Relaxed structures: La(111) on Ti2N(101) (anti-rutile structure)

The metal film is strained to fit the substrate, and the learned potential PET-MAD placed it. DFT then relaxed the substrate's upper half and the film's two nearest planes, with the rest of the film rigid.

The strained film alone (36 La atoms), relaxed in r2SCAN+rVV10:
36
Lattice="-5.7764 9.8499 0 -5.7764 -9.8499 0 0 0 30.8544" pbc="T T F"
La -4.629 -1.644 16.526
La -8.382 -1.928 16.569
La -2.572 1.352 16.618
La -10.402 1.646 16.563
La -8.415 4.633 16.625
La -4.656 4.902 16.571
La -6.728 -5.246 16.818
La -6.713 7.86 16.802
La -6.687 1.306 16.872
La -4.469 -3.95 19.307
La -10.265 -0.665 19.321
La -4.466 2.607 19.348
La -8.751 -3.996 19.531
La -3.007 -0.746 19.486
La -8.767 2.575 19.547
La -6.557 -7.6 19.603
La -6.572 -1.041 19.619
La -6.545 5.538 19.575
La -4.604 -7.79 22.535
La -6.53 -4.507 22.535
La -2.679 -4.507 22.535
La -8.455 -1.223 22.535
La -4.604 -1.223 22.535
La -0.754 -1.223 22.535
La -6.53 2.06 22.535
La -2.679 2.06 22.535
La -4.604 5.343 22.535
La -6.53 -6.695 25.555
La -8.455 -3.412 25.555
La -4.604 -3.412 25.555
La -10.381 -0.129 25.555
La -6.53 -0.129 25.555
La -2.679 -0.129 25.555
La -8.455 3.154 25.555
La -4.604 3.154 25.555
La -6.53 6.438 25.555

The substrate's slab alone (32 N and 64 Ti atoms), relaxed in r2SCAN+rVV10:
96
Lattice="-5.7764 9.8499 0 -5.7764 -9.8499 0 0 0 30.8544" pbc="T T F"
Ti -4.244 -6.443 5.503
Ti -7.138 -5.875 5.5
Ti -10.02 -1.518 5.503
Ti -4.244 -1.518 5.503
Ti -1.361 -0.95 5.5
Ti -7.138 -0.95 5.5
Ti -4.244 3.407 5.503
Ti -7.138 3.975 5.5
N -5.99 -7.443 5.941
N -3.103 -4.868 5.941
N -5.99 -2.518 5.941
N -8.88 0.056 5.941
N -3.103 0.056 5.941
N -5.99 2.407 5.941
N -3.103 4.981 5.941
N -5.99 7.332 5.941
Ti -4.846 -4.019 6.745
Ti -7.734 -3.369 6.743
Ti -10.623 0.906 6.745
Ti -4.846 0.906 6.745
Ti -7.734 1.555 6.743
Ti -1.957 1.555 6.743
Ti -4.846 5.831 6.745
Ti -7.734 6.48 6.743
Ti -5.91 -6.412 7.863
Ti -5.91 -1.487 7.863
Ti -8.798 -0.977 7.863
Ti -3.022 -0.977 7.863
Ti -5.91 3.438 7.863
Ti -8.798 3.948 7.863
Ti -3.022 3.948 7.863
Ti -5.91 8.363 7.863
N -4.722 -4.918 8.602
N -7.61 -2.47 8.602
N -1.834 -2.47 8.602
N -10.498 0.007 8.602
N -4.722 0.007 8.602
N -7.61 2.455 8.602
N -1.834 2.455 8.602
N -4.722 4.932 8.602
Ti -6.374 -3.924 9.362
Ti -9.263 -3.463 9.362
Ti -3.486 -3.463 9.362
Ti -6.374 1.001 9.362
Ti -0.598 1.001 9.362
Ti -9.263 1.461 9.362
Ti -3.486 1.462 9.362
Ti -6.374 5.926 9.362
Ti -7.529 -6.407 10.425
Ti -4.641 -5.908 10.425
Ti -7.529 -1.482 10.425
Ti -1.753 -1.482 10.425
Ti -10.418 -0.983 10.425
Ti -4.641 -0.983 10.425
Ti -7.529 3.443 10.425
Ti -4.641 3.942 10.425
N -6.311 -4.931 11.172
N -9.198 -2.458 11.173
N -3.422 -2.458 11.173
N -6.311 -0.006 11.172
N -0.534 -0.006 11.172
N -9.199 2.467 11.173
N -3.422 2.467 11.173
N -6.311 4.918 11.172
Ti -5.138 -8.346 11.903
Ti -8.026 -3.968 11.902
Ti -5.138 -3.421 11.903
Ti -8.026 0.957 11.902
Ti -2.249 0.957 11.902
Ti -5.138 1.504 11.903
Ti -8.026 5.882 11.902
Ti -5.138 6.429 11.903
Ti -6.176 -5.816 13.037
Ti -9.064 -1.573 13.038
Ti -3.288 -1.573 13.038
Ti -6.176 -0.891 13.037
Ti -9.064 3.352 13.038
Ti -3.288 3.352 13.038
Ti -6.176 4.034 13.037
Ti -6.176 8.958 13.037
N -5.045 -7.329 13.835
N -7.933 -4.986 13.835
N -5.045 -2.404 13.835
N -7.933 -0.061 13.835
N -2.157 -0.061 13.835
N -5.045 2.521 13.835
N -7.933 4.864 13.835
N -5.045 7.446 13.835
Ti -3.92 -3.995 14.258
Ti -6.811 -3.393 14.256
Ti -9.696 0.93 14.258
Ti -3.92 0.93 14.258
Ti -6.811 1.532 14.256
Ti -1.034 1.532 14.256
Ti -3.92 5.855 14.258
Ti -6.811 6.457 14.256

The strained film alone (36 La atoms), relaxed in r2SCAN+rVV10:
36
Lattice="-5.7764 9.8499 0 -5.7764 -9.8499 0 0 0 30.8544" pbc="T T F"
La -5.789 -5.087 16.651
La -7.715 -1.804 16.651
La -3.864 -1.804 16.651
La -9.64 1.479 16.651
La -5.789 1.479 16.651
La -1.938 1.479 16.651
La -7.715 4.763 16.651
La -3.864 4.762 16.651
La -5.789 8.046 16.651
La -5.79 -7.3 19.491
La -7.715 -4.017 19.491
La -3.864 -4.017 19.491
La -9.641 -0.734 19.491
La -5.79 -0.734 19.491
La -1.939 -0.734 19.491
La -7.715 2.55 19.491
La -3.864 2.55 19.491
La -5.79 5.833 19.491
La -5.792 -9.504 22.554
La -7.717 -6.221 22.554
La -3.866 -6.221 22.554
La -9.643 -2.938 22.554
La -5.792 -2.938 22.554
La -1.941 -2.938 22.554
La -7.717 0.346 22.554
La -3.866 0.346 22.554
La -5.792 3.629 22.554
La -5.792 -5.127 25.574
La -7.717 -1.843 25.574
La -3.866 -1.843 25.574
La -9.643 1.44 25.574
La -5.792 1.44 25.574
La -1.941 1.44 25.574
La -7.717 4.723 25.574
La -3.866 4.723 25.574
La -5.792 8.007 25.574
